Relaxed structures: P-3m1 MgCl2(0001) on P63/mmc Sc2O2S(0001)

7 cells of MgCl2(0001) on 7 of Sc2O2S(0001), with [5-1-40] along [5-4-10]; the film is strained by −2.4% and −2.4% in the plane and +3.0% along its normal. The learned potential PET-MAD placed the film on the substrate, for up to three pairs of terminations. DFT then relaxed up to 6 Å on each side of the interface, with the rest of the substrate held and the rest of the film rigid, and the same atoms of each slab alone.

The interface (56 Cl, 28 Mg, 42 O, 21 S and 42 Sc atoms), relaxed in r2SCAN+rVV10:
189
Lattice="-1.7637 9.1644 0 -7.0548 -6.1096 0 0 0 56" pbc="T T F"
O -7.058 -4.072 7.569
O -5.294 -1.017 7.569
O -1.766 -1.017 7.569
O -7.057 2.038 7.569
O -3.53 2.038 7.569
O -5.294 5.092 7.569
O -1.766 5.092 7.569
Sc -7.059 -2.037 8.145
Sc -3.532 -2.037 8.145
Sc -5.295 1.018 8.145
Sc -1.768 1.018 8.145
Sc -7.059 4.072 8.145
Sc -3.532 4.073 8.145
Sc -1.768 7.127 8.145
S -5.295 -3.056 9.929
S -7.059 -0.001 9.929
S -3.531 -0.001 9.929
S -0.004 -0.001 9.929
S -5.295 3.054 9.929
S -1.768 3.054 9.929
S -3.531 6.108 9.929
Sc -7.058 -2.038 11.717
Sc -3.531 -2.038 11.717
Sc -5.294 1.017 11.717
Sc -1.767 1.016 11.717
Sc -7.058 4.071 11.717
Sc -3.531 4.071 11.717
Sc -1.767 7.126 11.717
O -7.059 -4.073 12.232
O -5.295 -1.019 12.232
O -1.768 -1.019 12.232
O -7.059 2.036 12.232
O -3.531 2.036 12.232
O -5.295 5.091 12.232
O -1.768 5.091 12.232
O -7.055 -2.036 13.863
O -3.527 -2.037 13.863
O -5.291 1.018 13.863
O -1.764 1.018 13.863
O -7.055 4.073 13.863
O -3.527 4.073 13.863
O -1.764 7.128 13.863
Sc -7.055 -4.073 14.387
Sc -5.291 -1.018 14.387
Sc -1.764 -1.018 14.387
Sc -7.055 2.037 14.387
Sc -3.527 2.037 14.387
Sc -5.291 5.091 14.387
Sc -1.764 5.091 14.387
S -5.291 -3.055 16.179
S -7.055 0 16.179
S -3.527 0 16.179
S 0 0 16.179
S -5.291 3.055 16.179
S -1.764 3.055 16.179
S -3.527 6.11 16.179
Sc -7.055 -4.073 17.972
Sc -5.291 -1.018 17.972
Sc -1.764 -1.018 17.972
Sc -7.055 2.037 17.972
Sc -3.527 2.037 17.972
Sc -5.291 5.091 17.972
Sc -1.764 5.091 17.972
O -7.055 -2.036 18.495
O -3.527 -2.037 18.495
O -5.291 1.018 18.495
O -1.764 1.018 18.495
O -7.055 4.073 18.495
O -3.527 4.073 18.495
O -1.764 7.128 18.495
O -7.054 -4.073 20.121
O -5.291 -1.018 20.121
O -1.763 -1.018 20.12
O -7.055 2.036 20.121
O -3.527 2.036 20.121
O -5.291 5.092 20.121
O -1.764 5.091 20.121
Sc -7.054 -2.037 20.637
Sc -3.527 -2.037 20.635
Sc -5.291 1.018 20.636
Sc -1.763 1.018 20.636
Sc -7.054 4.073 20.636
Sc -3.527 4.072 20.636
Sc -1.763 7.128 20.636
S -5.291 -3.053 22.432
S -7.056 -0.002 22.431
S -3.527 -0.004 22.428
S -0.002 0.001 22.429
S -5.291 3.056 22.425
S -1.76 3.054 22.431
S -3.525 6.111 22.429
Sc -7.054 -2.037 24.225
Sc -3.524 -2.034 24.209
Sc -5.292 1.016 24.199
Sc -1.761 1.015 24.208
Sc -7.054 4.076 24.204
Sc -3.523 4.073 24.201
Sc -1.766 7.128 24.207
O -7.05 -4.074 24.787
O -5.295 -1.016 24.784
O -1.764 -1.02 24.787
O -7.062 2.047 24.767
O -3.53 2.023 24.764
O -5.276 5.095 24.77
O -1.764 5.089 24.785
Cl -7.145 -2.114 27.799
Cl -3.861 -0.806 27.811
Cl -0.598 0.498 27.808
Cl -6.628 1.366 27.837
Cl -3.371 2.701 27.842
Cl -6.153 4.853 27.833
Cl -2.87 6.18 27.809
Mg -6.397 -4.01 29.211
Mg -3.116 -2.697 29.214
Mg -5.88 -0.52 29.214
Mg -2.608 0.793 29.216
Mg -5.384 2.975 29.246
Mg -2.107 4.292 29.215
Mg -1.606 7.773 29.213
Cl -5.134 -2.407 30.616
Cl -1.854 -1.098 30.62
Cl -7.902 -0.229 30.618
Cl -4.619 1.077 30.631
Cl -1.347 2.397 30.617
Cl -7.411 3.262 30.628
Cl -4.123 4.587 30.63
Cl -7.146 -2.115 33.722
Cl -3.87 -0.806 33.722
Cl -0.595 0.503 33.722
Cl -6.642 1.376 33.722
Cl -3.366 2.685 33.722
Cl -6.138 4.867 33.722
Cl -2.862 6.177 33.722
Mg -6.39 -4.005 35.123
Mg -3.115 -2.696 35.123
Mg -5.886 -0.514 35.123
Mg -2.611 0.795 35.123
Mg -5.382 2.977 35.123
Mg -2.107 4.286 35.123
Mg -1.603 7.777 35.123
Cl -5.131 -2.405 36.524
Cl -1.856 -1.096 36.524
Cl -7.902 -0.223 36.524
Cl -4.627 1.086 36.524
Cl -1.352 2.395 36.524
Cl -7.399 3.268 36.524
Cl -4.123 4.577 36.524
Cl -7.146 -2.115 39.742
Cl -3.87 -0.806 39.742
Cl -0.595 0.503 39.742
Cl -6.642 1.376 39.742
Cl -3.366 2.685 39.742
Cl -6.138 4.867 39.742
Cl -2.862 6.177 39.742
Mg -6.39 -4.005 41.143
Mg -3.115 -2.696 41.143
Mg -5.886 -0.514 41.143
Mg -2.611 0.795 41.143
Mg -5.382 2.977 41.143
Mg -2.107 4.286 41.143
Mg -1.603 7.777 41.143
Cl -5.131 -2.405 42.544
Cl -1.856 -1.096 42.544
Cl -7.902 -0.223 42.544
Cl -4.627 1.086 42.544
Cl -1.352 2.395 42.544
Cl -7.399 3.268 42.544
Cl -4.123 4.577 42.544
Cl -7.138 -2.111 45.65
Cl -3.863 -0.802 45.65
Cl -0.588 0.508 45.65
Cl -6.635 1.38 45.65
Cl -3.359 2.69 45.65
Cl -6.131 4.872 45.65
Cl -2.855 6.181 45.65
Mg -6.385 -4.002 47.048
Mg -3.11 -2.692 47.048
Mg -5.881 -0.51 47.048
Mg -2.606 0.799 47.048
Mg -5.377 2.981 47.048
Mg -2.102 4.29 47.048
Mg -1.598 7.781 47.048
Cl -5.125 -2.404 48.457
Cl -1.85 -1.094 48.457
Cl -7.897 -0.221 48.457
Cl -4.621 1.088 48.457
Cl -1.346 2.397 48.457
Cl -7.393 3.27 48.457
Cl -4.118 4.579 48.457

The strained slab of P-3m1 MgCl2(0001) alone (56 Cl and 28 Mg atoms), relaxed in r2SCAN+rVV10:
84
Lattice="-1.7637 9.1644 0 -7.0548 -6.1096 0 0 0 34.56" pbc="T T F"
Cl -7.148 -2.12 6.953
Cl -3.872 -0.81 6.953
Cl -0.597 0.499 6.953
Cl -6.644 1.372 6.953
Cl -3.368 2.681 6.953
Cl -6.14 4.863 6.953
Cl -2.864 6.172 6.953
Mg -6.393 -4.008 8.361
Mg -3.117 -2.699 8.361
Mg -5.889 -0.517 8.361
Mg -2.613 0.792 8.361
Mg -5.385 2.974 8.361
Mg -2.109 4.283 8.361
Mg -1.605 7.775 8.361
Cl -5.131 -2.409 9.758
Cl -1.856 -1.1 9.758
Cl -7.903 -0.227 9.758
Cl -4.628 1.082 9.758
Cl -1.352 2.391 9.758
Cl -7.399 3.264 9.758
Cl -4.124 4.573 9.758
Cl -7.143 -2.115 12.872
Cl -3.868 -0.806 12.872
Cl -0.592 0.503 12.872
Cl -6.639 1.376 12.872
Cl -3.364 2.685 12.872
Cl -6.135 4.867 12.872
Cl -2.86 6.176 12.872
Mg -6.387 -4.006 14.273
Mg -5.883 -0.514 14.273
Mg -2.608 0.795 14.273
Mg -5.38 2.977 14.273
Mg -2.104 4.286 14.273
Mg -4.876 6.468 14.273
Mg -1.6 7.777 14.273
Cl -5.128 -2.406 15.674
Cl -1.853 -1.097 15.674
Cl -7.9 -0.224 15.674
Cl -4.625 1.085 15.674
Cl -1.349 2.394 15.674
Cl -7.396 3.267 15.674
Cl -4.121 4.577 15.674
Cl -7.143 -2.115 18.892
Cl -3.868 -0.806 18.892
Cl -0.592 0.503 18.892
Cl -6.639 1.376 18.892
Cl -3.364 2.685 18.892
Cl -6.135 4.867 18.892
Cl -2.86 6.176 18.892
Mg -6.387 -4.006 20.293
Mg -5.883 -0.514 20.293
Mg -2.608 0.795 20.293
Mg -5.38 2.977 20.293
Mg -2.104 4.286 20.293
Mg -4.876 6.468 20.293
Mg -1.6 7.777 20.293
Cl -5.128 -2.406 21.694
Cl -1.853 -1.097 21.694
Cl -7.9 -0.224 21.694
Cl -4.625 1.085 21.694
Cl -1.349 2.394 21.694
Cl -7.396 3.267 21.694
Cl -4.121 4.577 21.694
Cl -7.136 -2.111 24.799
Cl -3.861 -0.802 24.799
Cl -0.585 0.507 24.799
Cl -6.632 1.38 24.799
Cl -3.357 2.689 24.799
Cl -6.128 4.871 24.799
Cl -2.853 6.18 24.799
Mg -6.383 -4.002 26.198
Mg -5.879 -0.511 26.198
Mg -2.603 0.798 26.198
Mg -5.375 2.98 26.198
Mg -2.099 4.29 26.198
Mg -4.871 6.472 26.198
Mg -1.595 7.781 26.198
Cl -5.123 -2.404 27.607
Cl -1.847 -1.095 27.607
Cl -7.894 -0.222 27.607
Cl -4.619 1.087 27.607
Cl -1.344 2.397 27.607
Cl -7.391 3.269 27.607
Cl -4.115 4.579 27.607
